Relaxed structures from a DFT study of these cases:
- a 2-atom Cu cluster on α-cristobalite SiO2(101) with 2.4 OSiMe3 and 2.4 OH per nm²
- a single Cu adatom on α-cristobalite SiO2(101) with 2.4 OSiMe3 and 2.4 OH per nm²
- a 3-atom Cu cluster on α-cristobalite SiO2(101) with 2.4 OSiMe3 and 2.4 OH per nm²
- a 4-atom Cu cluster on α-cristobalite SiO2(101) with 2.4 OSiMe3 and 2.4 OH per nm²
- a 5-atom Cu cluster on α-cristobalite SiO2(101) with 2.4 OSiMe3 and 2.4 OH per nm²
- a 6-atom Cu cluster on α-cristobalite SiO2(101) with 2.4 OSiMe3 and 2.4 OH per nm²

They can include metastable forms and reference structures, such as a clean host or a free molecule. Learned potentials proposed many of the starting structures, and made any amorphous part.

A slab (C12Cu6H48O64Si36), relaxed in r2SCAN+rVV10 with the first 40 atoms held:
166
Lattice="12.8567 0 0 -2.0524 12.6918 0 0 0 30.6" pbc="T T F"
H 7.08 2.814 2
H 3.353 5.987 2
H -0.375 9.16 2
H 8.755 12.333 2
H 1.73 0.184 2.474
H 10.859 3.357 2.474
H 7.132 6.53 2.474
H 3.405 9.703 2.474
O 5.86 1.102 3.332
O 2.133 4.275 3.332
O 11.262 7.448 3.332
O 7.535 10.621 3.332
Si 6.589 2.542 3.355
Si 2.862 5.715 3.355
Si -0.866 8.888 3.355
Si 8.264 12.061 3.355
Si 2.254 0.294 3.843
O 9.266 0.518 3.774
Si 11.383 3.467 3.843
O 5.539 3.691 3.774
Si 7.656 6.64 3.843
O 1.812 6.864 3.774
Si 3.929 9.813 3.843
O 10.942 10.037 3.774
O 0 2.816 3.898
O 9.129 5.989 3.898
O 5.402 9.162 3.898
O 1.675 12.335 3.898
Si 5.232 0.017 4.345
O 2.383 1.84 4.29
Si 1.505 3.19 4.345
O 11.512 5.013 4.29
Si 10.634 6.363 4.345
O 7.785 8.186 4.29
Si 6.907 9.536 4.345
O 4.058 11.358 4.29
O 7.806 2.577 4.414
O 4.078 5.75 4.414
O 0.351 8.923 4.414
O 9.48 12.096 4.414
Si 9.103 1.723 4.834
Si 1.649 8.065 4.843
O 10.412 2.67 4.867
Si 5.376 4.891 4.852
O 6.681 5.844 4.867
O 2.953 9.021 4.869
Si 10.776 11.236 4.851
O -0.772 12.187 4.869
O 5.279 0.657 5.827
O 1.557 3.808 5.842
O 10.7 6.994 5.827
O 6.906 10.126 5.863
O 8.871 1.133 6.31
O 5.176 4.299 6.341
O 1.442 7.471 6.328
O 10.557 10.655 6.342
O 9.482 5.137 7.205
O 2.059 11.488 7.235
Si 4.801 0.264 7.313
O 0.431 1.932 7.268
Si 1.083 3.41 7.333
Si 10.182 6.593 7.301
O 5.762 8.3 7.356
Si 6.452 9.761 7.378
O 11.06 0.591 7.679
Si 9.579 1.22 7.754
O 3.692 1.312 7.835
O 7.317 3.753 7.816
Si 5.822 4.367 7.824
O 3.568 6.924 7.83
Si 2.082 7.538 7.808
O 9.096 7.68 7.779
O -0.158 10.126 7.788
Si -1.667 10.712 7.829
O -0.028 4.463 7.851
O 5.386 10.843 7.941
Si 1.348 10.453 8.244
O 6.043 0.306 8.334
Si 12.523 0.927 8.284
O 9.702 2.746 8.284
Si 8.828 4.107 8.272
O 11.415 6.605 8.341
O 2.172 9.076 8.328
O 2.317 3.467 8.374
O 5.918 5.889 8.365
Si 5.053 7.263 8.382
O 7.714 9.8 8.388
O -1.564 12.23 8.386
O 8.67 0.37 8.764
O 4.907 3.478 8.815
Si -0.169 5.74 8.835
O 1.151 6.676 8.795
O 10.3 9.81 8.823
Si 3.574 2.565 8.858
Si 8.967 8.887 8.852
Si 5.276 12.166 8.865
O 12.45 1.542 9.78
O 8.916 4.704 9.779
O 1.402 11.074 9.774
H 12.104 2.432 9.905
O 5.085 7.826 9.89
H 1.051 11.958 9.949
H 8.372 5.463 10.013
O 3.344 1.978 10.338
O -0.365 5.231 10.348
O 8.777 8.25 10.307
H 4.349 8.237 10.373
O 5.104 11.865 10.435
H 7.504 2.357 10.631
H -0.124 8.246 10.658
H 10.991 7.988 10.851
H 6.549 9.95 10.946
H 5.881 1.823 11.064
H 6.601 6.213 11.089
H 9.826 1.092 11.245
H 3.594 4.922 11.254
C -0.899 7.863 11.332
Cu 2.134 9.96 11.332
C 6.916 1.854 11.404
H 0.798 3.398 11.504
H 7.93 12.072 11.62
Si 7.6 0.149 11.713
H 5.048 4.081 11.78
Si -0.492 6.107 11.765
Si 8.022 8.14 11.786
C 9.451 0.293 11.889
Si 3.103 2.568 11.887
H 1.907 6.549 11.852
C 7.244 6.452 11.94
C 6.775 9.496 11.909
H 0.804 1.719 12.045
C 3.983 4.208 11.986
H 7.969 5.651 12.097
C 1.275 2.694 12.187
H -0.868 8.495 12.225
H 6.967 2.477 12.301
H 10.177 5.115 12.284
H 5.827 9.112 12.306
C 1.171 6.201 12.613
H 7.135 10.269 12.589
H 3.525 0.308 12.821
C 11.138 5.173 12.798
H 6.584 6.462 12.817
Cu 2.453 8.125 12.791
H 9.719 0.546 12.919
H 11.497 4.15 12.938
H 3.889 4.671 12.972
H 1.563 5.282 13.042
H 3.669 11.953 13.017
C 3.797 1.335 13.093
H 9.78 9.328 13.066
H 4.882 1.389 13.173
H 1.077 3.017 13.212
C 9.244 8.381 13.169
Cu 3.587 10.044 13.212
C 4.76 12.038 13.212
H 9.976 7.582 13.261
H 1.05 6.926 13.449
H 5.243 11.056 13.388
Cu 1.204 10.066 13.574
H 10.986 5.612 13.785
H 3.384 1.519 14.088
Cu 4.408 7.985 14.098
H 8.68 8.425 14.106
H 4.868 12.608 14.136
Cu 2.546 8.987 15.123

A slab (C12Cu6H48O64Si36), relaxed in r2SCAN+rVV10 with the first 40 atoms held:
166
Lattice="12.8567 0 0 -2.0524 12.6918 0 0 0 30.6" pbc="T T F"
H 7.08 2.814 2
H 3.353 5.987 2
H -0.375 9.16 2
H 8.755 12.333 2
H 1.73 0.184 2.474
H 10.859 3.357 2.474
H 7.132 6.53 2.474
H 3.405 9.703 2.474
O 5.86 1.102 3.332
O 2.133 4.275 3.332
O 11.262 7.448 3.332
O 7.535 10.621 3.332
Si 6.589 2.542 3.355
Si 2.862 5.715 3.355
Si -0.866 8.888 3.355
Si 8.264 12.061 3.355
Si 2.254 0.294 3.843
O 9.266 0.518 3.774
Si 11.383 3.467 3.843
O 5.539 3.691 3.774
Si 7.656 6.64 3.843
O 1.812 6.864 3.774
Si 3.929 9.813 3.843
O 10.942 10.037 3.774
O 0 2.816 3.898
O 9.129 5.989 3.898
O 5.402 9.162 3.898
O 1.675 12.335 3.898
Si 5.232 0.017 4.345
O 2.383 1.84 4.29
Si 1.505 3.19 4.345
O 11.512 5.013 4.29
Si 10.634 6.363 4.345
O 7.785 8.186 4.29
Si 6.907 9.536 4.345
O 4.058 11.358 4.29
O 7.806 2.577 4.414
O 4.078 5.75 4.414
O 0.351 8.923 4.414
O 9.48 12.096 4.414
Si 9.104 1.725 4.832
Si 5.377 4.892 4.85
Si 1.649 8.066 4.842
O 10.412 2.67 4.865
O 6.681 5.845 4.864
O 2.953 9.019 4.867
Si 10.776 11.237 4.85
O -0.772 12.186 4.866
O 5.28 0.65 5.83
O 1.554 3.805 5.842
O 10.701 6.995 5.826
O 6.901 10.124 5.863
O 8.872 1.138 6.308
O 5.177 4.298 6.337
O 1.442 7.47 6.326
O 10.559 10.654 6.341
O 9.508 5.116 7.192
O 2.083 11.467 7.235
Si 4.817 0.246 7.318
O 0.457 1.911 7.269
Si 1.098 3.392 7.335
Si 10.196 6.575 7.298
O 5.78 8.285 7.353
Si 6.462 9.748 7.38
O 11.072 0.6 7.657
Si 9.587 1.217 7.747
O 7.331 3.757 7.792
Si 5.832 4.356 7.816
O 3.582 6.924 7.799
Si 2.091 7.526 7.801
O 9.104 7.648 7.793
O -0.148 10.128 7.769
Si -1.662 10.699 7.825
O 3.705 1.284 7.851
O -0.017 4.432 7.869
O 5.399 10.821 7.964
Si 1.355 10.44 8.239
O 6.066 0.289 8.33
Si 12.53 0.917 8.28
O 9.698 2.737 8.296
Si 8.837 4.105 8.267
O 11.436 6.586 8.327
O 2.17 9.058 8.336
O 2.343 3.453 8.36
O 5.915 5.875 8.365
Si 5.059 7.253 8.374
O 7.737 9.786 8.373
O -1.573 12.213 8.395
O 8.693 0.347 8.751
O 4.93 3.451 8.801
Si -0.153 5.723 8.835
O 1.175 6.644 8.784
O 10.317 9.781 8.813
Si 3.591 2.549 8.858
Si 8.978 8.867 8.85
Si 5.296 12.154 8.873
O 12.443 1.534 9.775
O 8.912 4.718 9.766
O 1.394 11.067 9.766
H 12.092 2.421 9.894
O 5.069 7.805 9.886
H 1.039 11.949 9.935
H 8.388 5.498 9.974
O 3.358 1.98 10.343
O 8.774 8.243 10.309
H 4.338 8.258 10.336
O -0.351 5.23 10.352
O 5.133 11.874 10.448
H 7.564 2.354 10.604
H -0.116 8.238 10.619
H 11 7.992 10.832
H 5.919 1.858 11
H 6.787 10.142 11.02
H 9.907 0.787 11.12
H 6.601 6.235 11.132
H 3.562 4.952 11.159
C -0.886 7.87 11.307
Cu 2.121 9.964 11.33
C 6.945 1.877 11.369
H 0.796 3.397 11.495
Si 7.596 0.169 11.728
H 5.035 4.149 11.691
Si -0.485 6.117 11.76
Si 8.037 8.154 11.799
Si 3.119 2.612 11.876
C 3.971 4.269 11.91
H 1.915 6.554 11.862
C 6.791 9.516 11.912
C 9.434 0.319 11.986
H 0.837 1.722 12.045
C 7.257 6.471 11.973
H 5.776 9.13 12.04
H 7.981 5.666 12.116
C 1.29 2.706 12.179
H -0.845 8.516 12.188
H 7.887 12.064 12.172
H 6.982 2.518 12.254
H 10.185 5.119 12.267
C 1.171 6.216 12.619
H 9.616 0.97 12.847
C 11.14 5.191 12.792
Cu 2.445 8.141 12.802
H 7.018 10.144 12.775
H 3.541 0.399 12.919
H 3.886 4.767 12.879
H 6.612 6.484 12.861
H 11.503 4.172 12.953
H 9.799 9.373 13.046
H 3.631 11.994 13.003
C 3.843 1.435 13.118
H 4.93 1.474 13.146
H 1.557 5.302 13.063
H 1.09 3.03 13.204
H 10.029 7.631 13.234
C 9.281 8.417 13.156
Cu 3.571 10.069 13.205
C 4.718 12.073 13.212
H 1.043 6.951 13.447
H 5.195 11.086 13.392
Cu 1.19 10.079 13.568
H 10.972 5.644 13.771
H 3.477 1.685 14.117
Cu 4.413 8.026 14.095
H 8.734 8.449 14.104
H 4.819 12.638 14.14
Cu 2.541 9.012 15.121

A slab (C12Cu6H48O64Si36), relaxed in r2SCAN+rVV10 with the first 40 atoms held:
166
Lattice="12.8567 0 0 -2.0524 12.6918 0 0 0 30.6" pbc="T T F"
H 7.08 2.814 2
H 3.353 5.987 2
H -0.375 9.16 2
H 8.755 12.333 2
H 1.73 0.184 2.474
H 10.859 3.357 2.474
H 7.132 6.53 2.474
H 3.405 9.703 2.474
O 5.86 1.102 3.332
O 2.133 4.275 3.332
O 11.262 7.448 3.332
O 7.535 10.621 3.332
Si 6.589 2.542 3.355
Si 2.862 5.715 3.355
Si -0.866 8.888 3.355
Si 8.264 12.061 3.355
Si 2.254 0.294 3.843
O 9.266 0.518 3.774
Si 11.383 3.467 3.843
O 5.539 3.691 3.774
Si 7.656 6.64 3.843
O 1.812 6.864 3.774
Si 3.929 9.813 3.843
O 10.942 10.037 3.774
O 0 2.816 3.898
O 9.129 5.989 3.898
O 5.402 9.162 3.898
O 1.675 12.335 3.898
Si 5.232 0.017 4.345
O 2.383 1.84 4.29
Si 1.505 3.19 4.345
O 11.512 5.013 4.29
Si 10.634 6.363 4.345
O 7.785 8.186 4.29
Si 6.907 9.536 4.345
O 4.058 11.358 4.29
O 7.806 2.577 4.414
O 4.078 5.75 4.414
O 0.351 8.923 4.414
O 9.48 12.096 4.414
Si 9.106 1.724 4.834
Si 5.378 4.893 4.848
Si 1.647 8.067 4.838
O 10.411 2.674 4.865
O 6.681 5.847 4.864
O 2.956 9.013 4.864
Si 10.781 11.231 4.851
O -0.782 12.199 4.867
O 5.272 0.674 5.819
O 1.505 3.789 5.849
O 10.674 7.008 5.825
O 6.915 10.16 5.846
O 8.915 1.126 6.313
O 5.195 4.308 6.341
O 1.416 7.47 6.315
O 10.621 10.587 6.325
O 9.562 5.137 7.247
O 2.033 11.499 7.155
Si 4.77 0.267 7.301
Si 10.202 6.62 7.317
O 5.78 8.308 7.285
Si 6.452 9.777 7.348
O 0.388 2.016 7.444
Si 1.083 3.476 7.373
O 3.585 6.907 7.697
O 11.063 0.588 7.786
Si 9.573 1.212 7.778
O 3.699 1.357 7.824
O 7.357 3.805 7.805
Si 5.85 4.379 7.817
Si 2.12 7.582 7.761
O 9.085 7.66 7.839
Si -1.599 10.641 7.814
O 0.015 4.564 7.9
O -0.097 10.056 7.877
O 5.37 10.824 7.933
O 2.292 9.112 8.246
O 6.03 0.297 8.308
Si 12.555 0.86 8.318
O 9.702 2.734 8.305
O 2.372 3.55 8.332
Si 8.867 4.117 8.293
O 11.457 6.706 8.327
Si 5.048 7.267 8.283
Si 1.423 10.488 8.272
O -1.505 12.194 8.267
O 5.915 5.905 8.363
O 7.713 9.819 8.354
O 8.639 0.357 8.757
Si 3.595 2.612 8.835
O 4.956 3.485 8.812
O 1.2 6.78 8.812
O 10.303 9.802 8.809
Si -0.128 5.861 8.853
Si 8.949 8.912 8.862
Si 5.242 12.153 8.855
O 1.612 11.281 9.652
O 8.95 4.695 9.804
O 4.969 7.851 9.796
O 12.597 1.184 9.935
H 4.516 8.69 9.931
H 8.377 5.428 10.046
H 12.248 2.002 10.302
O 3.303 2.123 10.333
O 8.693 8.366 10.347
O -0.345 5.421 10.386
O 5.078 11.804 10.415
H 1.1 11.098 10.474
H 7.389 2.275 10.607
H -0.335 8.514 10.74
H 6.617 6.122 10.884
H 10.817 8.014 10.928
H 5.776 1.738 11.067
H 6.287 9.883 11.052
Cu -1.39 12.329 11.094
H 9.772 0.784 11.16
C 6.816 1.776 11.394
H 0.804 3.617 11.422
H 3.755 5.032 11.376
C -1.061 8.009 11.4
Si 7.484 0.07 11.739
H 1.959 7 11.744
H 5.139 4.049 11.848
Si -0.401 6.302 11.796
C 7.177 6.371 11.789
Si 7.872 8.102 11.77
Si 3.078 2.701 11.864
Cu -0.589 10.222 11.93
C 9.331 0.215 11.982
H 7.929 5.603 11.986
C 6.52 9.354 11.974
H 7.797 11.948 12.033
C 4.088 4.249 12.064
H 0.757 2.009 12.205
C 1.268 2.978 12.176
H 6.877 2.404 12.287
H 5.6 8.885 12.33
H 3.977 0.481 12.39
H -1.144 8.502 12.4
H 10.338 5.257 12.491
C 1.299 6.558 12.497
H 6.455 6.314 12.609
H 6.824 10.095 12.715
Cu 0.368 12.12 12.729
H 9.542 0.755 12.91
C 11.334 5.354 12.931
H 1.765 5.644 12.863
Cu 1.592 10.105 12.872
C 3.625 1.33 13.017
H 3.555 11.723 12.968
H 11.722 4.345 13.085
H 4.02 4.649 13.079
H 1.124 3.443 13.155
C 9.022 8.293 13.217
H 9.532 9.263 13.213
C 4.587 12.005 13.213
H 1.237 7.267 13.33
H 9.778 7.512 13.286
Cu 10.947 11.658 13.342
H 5.091 11.106 13.568
H 2.789 1.037 13.696
H 4.462 1.55 13.681
H 11.238 5.828 13.91
H 6.6 0.021 14.045
H 8.422 8.249 14.132
Cu -0.204 10.457 14.382

A slab (C12Cu6H48O64Si36), relaxed in r2SCAN+rVV10 with the first 40 atoms held:
166
Lattice="12.8567 0 0 -2.0524 12.6918 0 0 0 30.6" pbc="T T F"
H 7.08 2.814 2
H 3.353 5.987 2
H -0.375 9.16 2
H 8.755 12.333 2
H 1.73 0.184 2.474
H 10.859 3.357 2.474
H 7.132 6.53 2.474
H 3.405 9.703 2.474
O 5.86 1.102 3.332
O 2.133 4.275 3.332
O 11.262 7.448 3.332
O 7.535 10.621 3.332
Si 6.589 2.542 3.355
Si 2.862 5.715 3.355
Si -0.866 8.888 3.355
Si 8.264 12.061 3.355
Si 2.254 0.294 3.843
O 9.266 0.518 3.774
Si 11.383 3.467 3.843
O 5.539 3.691 3.774
Si 7.656 6.64 3.843
O 1.812 6.864 3.774
Si 3.929 9.813 3.843
O 10.942 10.037 3.774
O 0 2.816 3.898
O 9.129 5.989 3.898
O 5.402 9.162 3.898
O 1.675 12.335 3.898
Si 5.232 0.017 4.345
O 2.383 1.84 4.29
Si 1.505 3.19 4.345
O 11.512 5.013 4.29
Si 10.634 6.363 4.345
O 7.785 8.186 4.29
Si 6.907 9.536 4.345
O 4.058 11.358 4.29
O 7.806 2.577 4.414
O 4.078 5.75 4.414
O 0.351 8.923 4.414
O 9.48 12.096 4.414
Si 9.104 1.726 4.832
Si 1.649 8.066 4.842
Si 10.775 11.237 4.849
O 10.413 2.67 4.864
Si 5.376 4.891 4.851
O 6.681 5.843 4.863
O 2.953 9.02 4.866
O -0.772 12.186 4.866
O 5.282 0.642 5.834
O 1.553 3.803 5.842
O 10.713 6.994 5.823
O 6.905 10.122 5.865
O 8.868 1.151 6.313
O 5.172 4.303 6.339
O 1.444 7.473 6.327
O 10.546 10.656 6.339
O 9.49 5.118 7.18
O 2.069 11.471 7.249
Si 4.813 0.246 7.322
O 0.452 1.908 7.27
Si 1.088 3.392 7.332
Si 10.188 6.572 7.284
O 5.767 8.287 7.344
Si 6.456 9.747 7.38
O 11.058 0.62 7.669
Si 9.572 1.235 7.757
O 3.704 1.293 7.844
O 7.314 3.764 7.804
Si 5.816 4.367 7.823
O 3.564 6.93 7.836
Si 2.074 7.532 7.811
O 9.096 7.653 7.756
O -0.167 10.132 7.768
Si -1.679 10.702 7.825
O -0.033 4.43 7.855
O 5.402 10.828 7.962
Si 1.332 10.447 8.248
O 6.054 0.281 8.344
Si 12.52 0.922 8.284
O 9.675 2.751 8.318
Si 8.82 4.122 8.269
O 11.414 6.58 8.331
O 2.139 9.062 8.35
O 2.326 3.454 8.364
O 5.899 5.884 8.372
Si 5.049 7.267 8.381
O 7.722 9.77 8.387
O -1.594 12.213 8.401
O 8.682 0.36 8.758
O 4.911 3.465 8.807
Si -0.172 5.715 8.827
O 1.15 6.643 8.78
Si 8.973 8.852 8.834
O 10.302 9.779 8.812
Si 3.579 2.553 8.854
Si 5.294 12.153 8.881
O 12.444 1.539 9.78
O 8.89 4.766 9.758
O 1.351 11.076 9.776
H 12.074 2.418 9.904
H 8.484 5.629 9.9
O 5.091 7.886 9.864
H 1.016 11.969 9.932
O 3.341 1.974 10.335
O -0.373 5.218 10.343
O 8.791 8.168 10.274
H 4.339 8.131 10.434
O 5.146 11.876 10.457
H 7.475 2.358 10.571
H -0.059 8.217 10.562
H 11.054 8.025 10.805
H 5.838 1.826 10.953
H 9.951 0.466 11.131
H 3.586 4.927 11.189
C 6.857 1.876 11.335
C -0.829 7.882 11.267
H 6.084 9.602 11.293
Cu 2.062 9.964 11.329
H 7.559 10.574 11.33
H 6.467 6.458 11.369
H 0.787 3.4 11.491
Si 7.554 0.197 11.733
H 5.043 4.1 11.724
Si -0.467 6.126 11.74
H 1.938 6.495 11.786
Si 8.12 8.261 11.798
C 7.03 9.747 11.81
Si 3.102 2.588 11.875
C 3.98 4.231 11.937
H 0.81 1.727 12.043
C 9.376 0.434 12.059
C 7.24 6.65 12.116
H -0.751 8.538 12.138
H 6.87 2.53 12.211
C 1.274 2.706 12.176
H 7.923 5.797 12.155
H 10.175 5.214 12.305
H 9.509 1.402 12.552
C 1.204 6.193 12.57
Cu 2.548 8.066 12.644
H 7.76 12.363 12.703
C 11.147 5.249 12.803
H 6.826 10.034 12.843
H 3.502 0.353 12.871
H 3.893 4.721 12.91
H 9.978 9.454 12.928
H 11.475 4.218 12.956
H 1.575 5.276 13.019
Cu 3.695 9.992 13.04
H 3.595 11.933 12.968
C 3.801 1.381 13.102
H 6.741 6.693 13.096
C 9.412 8.537 13.107
H 4.888 1.417 13.152
H 1.077 3.033 13.201
H 10.118 7.718 13.22
C 4.672 12.071 13.195
H 1.118 6.945 13.385
H 5.192 11.107 13.392
Cu 4.69 7.909 13.602
Cu 1.381 9.92 13.67
H 11.023 5.709 13.785
H 3.418 1.608 14.1
H 8.889 8.655 14.062
H 4.72 12.628 14.132
Cu 2.948 8.758 14.965

A slab (C12Cu6H48O64Si36), relaxed in PBEsol with the first 40 atoms held:
166
Lattice="12.8567 0 0 -2.0524 12.6918 0 0 0 30.6" pbc="T T F"
H 7.08 2.814 2
H 3.353 5.987 2
H -0.375 9.16 2
H 8.755 12.333 2
H 1.73 0.184 2.474
H 10.859 3.357 2.474
H 7.132 6.53 2.474
H 3.405 9.703 2.474
O 5.86 1.102 3.332
O 2.133 4.275 3.332
O 11.262 7.448 3.332
O 7.535 10.621 3.332
Si 6.589 2.542 3.355
Si 2.862 5.715 3.355
Si -0.866 8.888 3.355
Si 8.264 12.061 3.355
Si 2.254 0.294 3.843
O 9.266 0.518 3.774
Si 11.383 3.467 3.843
O 5.539 3.691 3.774
Si 7.656 6.64 3.843
O 1.812 6.864 3.774
Si 3.929 9.813 3.843
O 10.942 10.037 3.774
O 0 2.816 3.898
O 9.129 5.989 3.898
O 5.402 9.162 3.898
O 1.675 12.335 3.898
Si 5.232 0.017 4.345
O 2.383 1.84 4.29
Si 1.505 3.19 4.345
O 11.512 5.013 4.29
Si 10.634 6.363 4.345
O 7.785 8.186 4.29
Si 6.907 9.536 4.345
O 4.058 11.358 4.29
O 7.806 2.577 4.414
O 4.078 5.75 4.414
O 0.351 8.923 4.414
O 9.48 12.096 4.414
Si 9.109 1.721 4.848
O 10.417 2.675 4.883
Si 5.38 4.892 4.858
O 6.688 5.848 4.883
Si 1.65 8.067 4.85
O 2.963 9.015 4.881
Si 10.783 11.229 4.862
O -0.777 12.202 4.884
O 5.272 0.668 5.834
O 10.669 7.009 5.836
O 1.493 3.779 5.866
O 6.929 10.163 5.853
O 8.92 1.117 6.336
O 1.42 7.472 6.337
O 10.622 10.579 6.342
O 5.184 4.311 6.359
O 2.038 11.503 7.211
Si 4.788 0.271 7.335
O 9.598 5.135 7.301
Si 10.223 6.63 7.347
O 5.808 8.303 7.304
Si 1.104 3.49 7.413
Si 6.475 9.78 7.365
O 0.405 2.03 7.531
O 3.609 6.901 7.704
O 11.083 0.572 7.811
Si 9.589 1.207 7.806
O 7.379 3.796 7.78
Si 5.87 4.382 7.829
Si 2.145 7.594 7.782
Si -1.584 10.638 7.833
O 3.715 1.363 7.872
O 9.094 7.659 7.887
O -0.084 10.03 7.897
O 5.382 10.829 7.947
O 0.038 4.579 7.964
O 6.054 0.312 8.345
O 9.731 2.731 8.338
Si 8.875 4.108 8.328
O 11.492 6.749 8.345
Si 5.069 7.267 8.311
O 2.331 9.123 8.281
Si 1.427 10.486 8.329
O -1.466 12.193 8.29
Si 12.57 0.849 8.375
O 2.414 3.582 8.355
O 5.947 5.905 8.401
O 7.733 9.838 8.385
O 8.667 0.359 8.815
Si 3.623 2.628 8.882
O 5.001 3.488 8.857
Si -0.105 5.894 8.905
O 1.239 6.8 8.863
Si 8.964 8.921 8.909
O 10.324 9.813 8.855
Si 5.264 12.149 8.893
O 1.587 11.246 9.736
O 4.982 7.846 9.832
O 8.908 4.645 9.861
H 4.568 8.719 9.946
O 12.584 1.117 10.013
H 8.311 5.371 10.114
H 12.332 1.978 10.388
O 3.328 2.162 10.395
O 8.708 8.402 10.411
O 5.088 11.755 10.449
O -0.346 5.496 10.455
H 1.016 11.103 10.547
H 7.432 2.243 10.831
H -0.274 8.645 10.835
H 10.856 8.139 11.03
H 6.682 6.097 11.086
H 5.765 1.711 11.16
H 6.309 9.941 11.25
Cu -1.411 12.343 11.202
H 9.773 0.552 11.381
H 0.801 3.681 11.409
H 3.828 5.071 11.507
C -1.006 8.123 11.494
C 6.795 1.704 11.551
H 2.059 6.987 11.674
Si 5.361 12.662 11.84
Si 3.068 2.743 11.93
Si -0.335 6.409 11.86
C 7.345 6.352 11.931
Si 7.929 8.124 11.867
H 5.173 4.022 12.017
H 8.161 5.616 12.018
C 6.469 9.254 12.093
Cu -0.559 10.261 12.06
C 9.242 0.062 12.212
H 0.737 2.063 12.229
C 1.25 3.044 12.188
C 4.112 4.259 12.194
H 5.548 8.666 12.227
H 7.657 11.773 12.379
H 3.934 0.497 12.507
H 6.814 2.273 12.495
C 1.397 6.656 12.491
H -1.074 8.577 12.532
H 10.415 5.39 12.681
H 6.73 6.241 12.841
Cu 0.332 12.206 12.841
H 1.833 5.756 12.948
H 3.375 11.579 12.864
H 6.623 9.86 12.999
Cu 1.618 10.233 13.024
H 9.404 0.67 13.119
C 3.547 1.367 13.112
C 11.441 5.494 13.068
H 1.086 3.531 13.164
H 11.836 4.481 13.242
H 4.012 4.639 13.223
H 9.592 9.414 13.225
C 4.407 11.828 13.208
H 1.382 7.461 13.251
C 9.095 8.425 13.286
H 9.876 7.658 13.39
H 4.878 10.888 13.527
Cu 10.927 11.683 13.455
H 2.663 1.098 13.769
H 4.358 1.595 13.821
H 11.399 6.012 14.04
H 4.311 12.479 14.092
H 8.501 8.42 14.216
Cu -0.2 10.534 14.508
